Relaxed structures from a DFT study of SiMe3(OH) adsorbed on bare RuAl(110)

They can include metastable forms and reference structures, such as a clean host or a free molecule. Learned potentials proposed many of the starting structures, and made any amorphous part.

A slab (Al32C3H10ORu32Si), relaxed in r2SCAN+rVV10 with the first 32 atoms held:
79
Lattice="11.9071 0 0 -5.9535 8.4196 0 0 0 27" pbc="T T F"
Al 1.488 0 5
Al 4.465 0 5
Al 7.442 0 5
Al 10.419 0 5
Ru 0 2.105 5
Ru 2.977 2.105 5
Ru 5.954 2.105 5
Ru 8.93 2.105 5
Al -1.488 4.21 5
Al 1.488 4.21 5
Al 4.465 4.21 5
Al 7.442 4.21 5
Ru -2.977 6.315 5
Ru 0 6.315 5
Ru 2.977 6.315 5
Ru 5.954 6.315 5
Ru 0 0 7.105
Ru 2.977 0 7.105
Ru 5.954 0 7.105
Ru 8.93 0 7.105
Al -1.488 2.105 7.105
Al 1.488 2.105 7.105
Al 4.465 2.105 7.105
Al 7.442 2.105 7.105
Ru -2.977 4.21 7.105
Ru 0 4.21 7.105
Ru 2.977 4.21 7.105
Ru 5.954 4.21 7.105
Al -4.465 6.315 7.105
Al -1.488 6.315 7.105
Al 1.488 6.315 7.105
Al 4.465 6.315 7.105
Al 1.487 0.004 9.186
Al 4.466 0.004 9.186
Ru -0.004 2.111 9.19
Ru 2.979 2.116 9.193
Ru 5.958 2.11 9.191
Ru 8.929 2.103 9.19
Al -1.491 4.21 9.201
Al 1.495 4.21 9.223
Al 4.452 4.21 9.214
Al 7.451 4.209 9.183
Ru -2.978 6.316 9.19
Ru -0.007 6.308 9.189
Ru 2.981 6.305 9.19
Ru 5.958 6.309 9.189
Al 1.488 8.415 9.186
Al 4.467 8.417 9.186
Al 1.485 6.321 11.244
Ru 2.976 0.003 11.279
Ru 5.952 0.001 11.283
Al 1.484 2.101 11.257
Al 4.472 2.106 11.273
Al 7.449 2.09 11.292
Al 10.413 2.105 11.28
Ru -0.018 4.216 11.317
Ru 5.986 4.205 11.271
Ru 8.915 4.21 11.296
Al -4.463 6.325 11.29
Al -1.496 6.32 11.283
Al 4.477 6.306 11.267
Ru 2.985 8.415 11.282
Ru 5.95 8.418 11.29
Ru 2.974 4.213 11.392
H -0.046 4.538 13.493
O 3.035 4.164 13.656
H 3.981 4.175 13.836
H 1.662 7.014 14.19
H 0.293 2.963 14.277
C 0.313 4.045 14.422
Si 2 4.655 14.898
C 2.056 6.504 15.074
H -0.432 4.3 15.181
H 3.08 6.856 15.224
H 1.463 6.825 15.934
H 2.614 2.733 16.328
C 2.614 3.819 16.444
H 3.632 4.132 16.691
H 1.981 4.066 17.3

A slab (Al32C3H10ORu32Si), relaxed in r2SCAN+rVV10 with the first 32 atoms held:
79
Lattice="11.9071 0 0 -5.9535 8.4196 0 0 0 27" pbc="T T F"
Al 1.488 0 5
Al 4.465 0 5
Al 7.442 0 5
Al 10.419 0 5
Ru 0 2.105 5
Ru 2.977 2.105 5
Ru 5.954 2.105 5
Ru 8.93 2.105 5
Al -1.488 4.21 5
Al 1.488 4.21 5
Al 4.465 4.21 5
Al 7.442 4.21 5
Ru -2.977 6.315 5
Ru 0 6.315 5
Ru 2.977 6.315 5
Ru 5.954 6.315 5
Ru 0 0 7.105
Ru 2.977 0 7.105
Ru 5.954 0 7.105
Ru 8.93 0 7.105
Al -1.488 2.105 7.105
Al 1.488 2.105 7.105
Al 4.465 2.105 7.105
Al 7.442 2.105 7.105
Ru -2.977 4.21 7.105
Ru 0 4.21 7.105
Ru 2.977 4.21 7.105
Ru 5.954 4.21 7.105
Al -4.465 6.315 7.105
Al -1.488 6.315 7.105
Al 1.488 6.315 7.105
Al 4.465 6.315 7.105
Al 1.486 0.003 9.186
Al 4.466 0.005 9.186
Ru -0.005 2.11 9.189
Ru 2.973 2.114 9.19
Ru 5.96 2.111 9.189
Ru 8.932 2.104 9.19
Al -1.498 4.21 9.183
Al 1.502 4.21 9.215
Al 4.458 4.209 9.223
Al 7.445 4.21 9.201
Ru -2.975 6.317 9.19
Ru -0.004 6.309 9.191
Ru 2.975 6.304 9.193
Ru 5.958 6.309 9.191
Al 1.488 8.416 9.186
Al 4.467 8.415 9.186
Al 4.468 2.098 11.243
Ru 0.003 0.001 11.29
Ru 2.969 0.005 11.282
Al 1.477 2.114 11.267
Al 7.45 2.1 11.284
Al 10.416 2.095 11.29
Ru -2.961 4.21 11.296
Ru -0.033 4.214 11.271
Ru 5.972 4.203 11.316
Al -4.46 6.315 11.28
Al -1.495 6.33 11.292
Al 1.482 6.313 11.274
Al 4.47 6.318 11.258
Ru 0.002 8.418 11.283
Ru 2.978 8.416 11.279
Ru 2.98 4.206 11.393
H 5.998 3.888 13.5
O 2.915 4.248 13.658
H 1.968 4.232 13.835
H 4.297 1.396 14.176
H 5.646 5.454 14.293
C 5.632 4.372 14.432
Si 3.948 3.749 14.899
C 3.898 1.899 15.061
H 2.875 1.542 15.207
H 6.377 4.117 15.192
H 4.49 1.575 15.922
H 3.32 5.655 16.347
C 3.326 4.568 16.451
H 2.31 4.246 16.694
H 3.959 4.316 17.305

A slab (Al32C3H10ORu32Si), relaxed in r2SCAN+rVV10 with the first 32 atoms held:
79
Lattice="11.9071 0 0 -5.9535 8.4196 0 0 0 27" pbc="T T F"
Al 1.488 0 5
Al 4.465 0 5
Al 7.442 0 5
Al 10.419 0 5
Ru 0 2.105 5
Ru 2.977 2.105 5
Ru 5.954 2.105 5
Ru 8.93 2.105 5
Al -1.488 4.21 5
Al 1.488 4.21 5
Al 4.465 4.21 5
Al 7.442 4.21 5
Ru -2.977 6.315 5
Ru 0 6.315 5
Ru 2.977 6.315 5
Ru 5.954 6.315 5
Ru 0 0 7.105
Ru 2.977 0 7.105
Ru 5.954 0 7.105
Ru 8.93 0 7.105
Al -1.488 2.105 7.105
Al 1.488 2.105 7.105
Al 4.465 2.105 7.105
Al 7.442 2.105 7.105
Ru -2.977 4.21 7.105
Ru 0 4.21 7.105
Ru 2.977 4.21 7.105
Ru 5.954 4.21 7.105
Al -4.465 6.315 7.105
Al -1.488 6.315 7.105
Al 1.488 6.315 7.105
Al 4.465 6.315 7.105
Al 4.464 0.002 9.189
Al 10.418 0.002 9.204
Ru 0.001 2.103 9.187
Ru 2.977 2.106 9.188
Ru 5.953 2.103 9.186
Ru 8.928 2.103 9.187
Al -1.488 4.21 9.191
Al 1.481 4.214 9.181
Al 4.465 4.21 9.174
Al 7.45 4.214 9.177
Ru -2.973 6.318 9.188
Ru -0.005 6.319 9.187
Ru 2.99 6.315 9.218
Ru 5.941 6.316 9.219
Al -4.466 8.418 9.19
Al 1.491 8.416 9.19
Ru 0.013 0.028 11.302
Ru 2.982 0.001 11.285
Ru 8.916 0.029 11.305
Al -1.49 2.125 11.27
Al 1.489 2.111 11.279
Al 4.471 2.093 11.292
Al 7.439 2.113 11.28
Ru -2.982 4.219 11.287
Ru 0.004 4.218 11.29
Ru 2.979 4.176 11.261
Ru 5.958 4.185 11.253
Al -4.458 6.316 11.271
Al -1.49 6.314 11.29
Al 1.483 6.312 11.264
Ru -0.003 8.416 11.281
Al 4.461 6.326 11.407
O 4.429 6.106 13.439
H 0.104 0.349 13.518
H 8.858 0.358 13.496
H 4.643 5.177 13.629
C 2.936 8.282 14.49
C 6.017 8.264 14.506
H -4.989 7.655 14.597
H 2.027 7.687 14.588
Si 4.468 7.262 14.694
H 0.113 0.651 15.243
H 8.85 0.681 15.215
H 5.343 5.638 16.347
C 4.464 6.283 16.275
H 3.573 5.656 16.351
H 4.476 6.949 17.14

A slab (Al32C3H10ORu32Si), relaxed in rev-vdW-DF2 with the first 32 atoms held:
79
Lattice="11.9714 0 0 -5.9857 8.465 0 0 0 27.1458" pbc="T T F"
Al 1.496 0 5.027
Al 4.489 0 5.027
Al 7.482 0 5.027
Al 10.475 0 5.027
Ru 0 2.116 5.027
Ru 2.993 2.116 5.027
Ru 5.986 2.116 5.027
Ru 8.978 2.116 5.027
Al -1.496 4.233 5.027
Al 1.496 4.233 5.027
Al 4.489 4.233 5.027
Al 7.482 4.233 5.027
Ru -2.993 6.349 5.027
Ru 0 6.349 5.027
Ru 2.993 6.349 5.027
Ru 5.986 6.349 5.027
Ru 0 0 7.143
Ru 2.993 0 7.143
Ru 5.986 0 7.143
Ru 8.978 0 7.143
Al -1.496 2.116 7.143
Al 1.496 2.116 7.143
Al 4.489 2.116 7.143
Al 7.482 2.116 7.143
Ru -2.993 4.233 7.143
Ru 0 4.233 7.143
Ru 2.993 4.233 7.143
Ru 5.986 4.233 7.143
Al -4.489 6.349 7.143
Al -1.496 6.349 7.143
Al 1.496 6.349 7.143
Al 4.489 6.349 7.143
Al 1.494 0.004 9.229
Al 4.491 0.005 9.229
Ru -0.005 2.122 9.238
Ru 2.99 2.126 9.238
Ru 5.993 2.123 9.238
Ru 8.979 2.116 9.24
Al -1.505 4.233 9.225
Al 7.485 4.234 9.239
Ru -0.004 6.344 9.24
Ru 2.992 6.338 9.241
Ru 5.99 6.344 9.239
Ru -2.992 6.351 9.24
Al 1.496 8.462 9.229
Al 4.491 8.462 9.23
Al 1.511 4.232 9.26
Al 4.481 4.232 9.262
Ru 0.004 0.001 11.333
Ru 2.984 0.004 11.323
Ru 5.989 -0.001 11.327
Al 1.485 2.123 11.346
Al 4.493 2.107 11.326
Ru -2.979 4.234 11.336
Ru -0.035 4.236 11.319
Ru 6.004 4.226 11.348
Al 4.493 6.355 11.34
Ru 2.991 8.462 11.322
Al 7.489 2.113 11.369
Al 10.471 2.105 11.373
Ru 2.998 4.229 11.431
Al -4.486 6.349 11.365
Al 1.488 6.347 11.352
Al -1.501 6.364 11.376
H 5.936 4.051 13.623
O 2.882 4.294 13.71
H 1.918 4.27 13.854
H 4.277 1.444 14.264
H 5.596 5.548 14.55
C 5.576 4.45 14.603
Si 3.876 3.798 15.005
C 3.845 1.937 15.15
H 2.816 1.562 15.267
H 6.317 4.123 15.351
H 4.425 1.611 16.029
H 3.146 5.7 16.433
C 3.165 4.604 16.537
H 2.137 4.262 16.731
H 3.767 4.358 17.425

A slab (Al32C3H10ORu32Si), relaxed in vdW-DF2 with the first 32 atoms held:
79
Lattice="12.2309 0 0 -6.1155 8.6486 0 0 0 27.7344" pbc="T T F"
Al 1.528 0 5.136
Al 4.586 0 5.136
Al 7.644 0 5.136
Al 10.702 0 5.136
Ru 0 2.162 5.136
Ru 3.058 2.162 5.136
Ru 6.116 2.162 5.136
Ru 9.173 2.162 5.136
Al -1.529 4.324 5.136
Al 1.529 4.324 5.136
Al 4.586 4.324 5.136
Al 7.644 4.324 5.136
Ru -3.058 6.487 5.136
Ru 0 6.487 5.136
Ru 3.058 6.487 5.136
Ru 6.116 6.487 5.136
Ru 0 0 7.298
Ru 3.058 0 7.298
Ru 6.116 0 7.298
Ru 9.173 0 7.298
Al -1.528 2.162 7.298
Al 1.529 2.162 7.298
Al 4.586 2.162 7.298
Al 7.644 2.162 7.298
Ru -3.058 4.324 7.298
Ru 0 4.324 7.298
Ru 3.058 4.324 7.298
Ru 6.116 4.324 7.298
Al -4.586 6.487 7.298
Al -1.528 6.487 7.298
Al 1.529 6.487 7.298
Al 4.586 6.487 7.298
Al 1.525 0.003 9.428
Al 4.59 0.004 9.429
Ru -0.004 2.168 9.434
Ru 3.056 2.171 9.437
Ru 6.121 2.169 9.434
Ru 9.174 2.16 9.437
Al -1.538 4.325 9.425
Al 7.651 4.325 9.432
Ru -3.057 6.49 9.437
Ru -0.004 6.481 9.436
Ru 3.057 6.477 9.44
Ru 6.119 6.481 9.436
Al 1.527 8.646 9.429
Al 4.59 8.646 9.429
Al 1.548 4.324 9.462
Al 4.571 4.324 9.458
Ru 0.002 0.001 11.585
Ru 3.051 0.002 11.572
Ru 6.118 0 11.58
Al 1.518 2.167 11.584
Al 4.591 2.154 11.573
Al 7.651 2.158 11.613
Al 10.699 2.153 11.614
Ru -3.05 4.325 11.588
Ru -0.032 4.327 11.568
Ru 6.137 4.321 11.577
Al -4.583 6.489 11.609
Al -1.534 6.5 11.616
Al 1.521 6.487 11.59
Al 4.591 6.492 11.585
Ru 3.058 8.648 11.572
Ru 3.065 4.321 11.685
O 2.883 4.379 14.114
H 1.917 4.369 14.209
H 5.966 4.307 14.319
H 4.39 1.605 14.77
C 5.501 4.675 15.243
H 5.458 5.766 15.181
Si 3.798 3.928 15.495
C 3.868 2.05 15.622
H 2.865 1.614 15.658
H 6.167 4.407 16.07
H 4.397 1.746 16.531
H 2.849 5.753 16.913
C 2.918 4.665 16.992
H 1.903 4.269 17.094
H 3.455 4.428 17.915
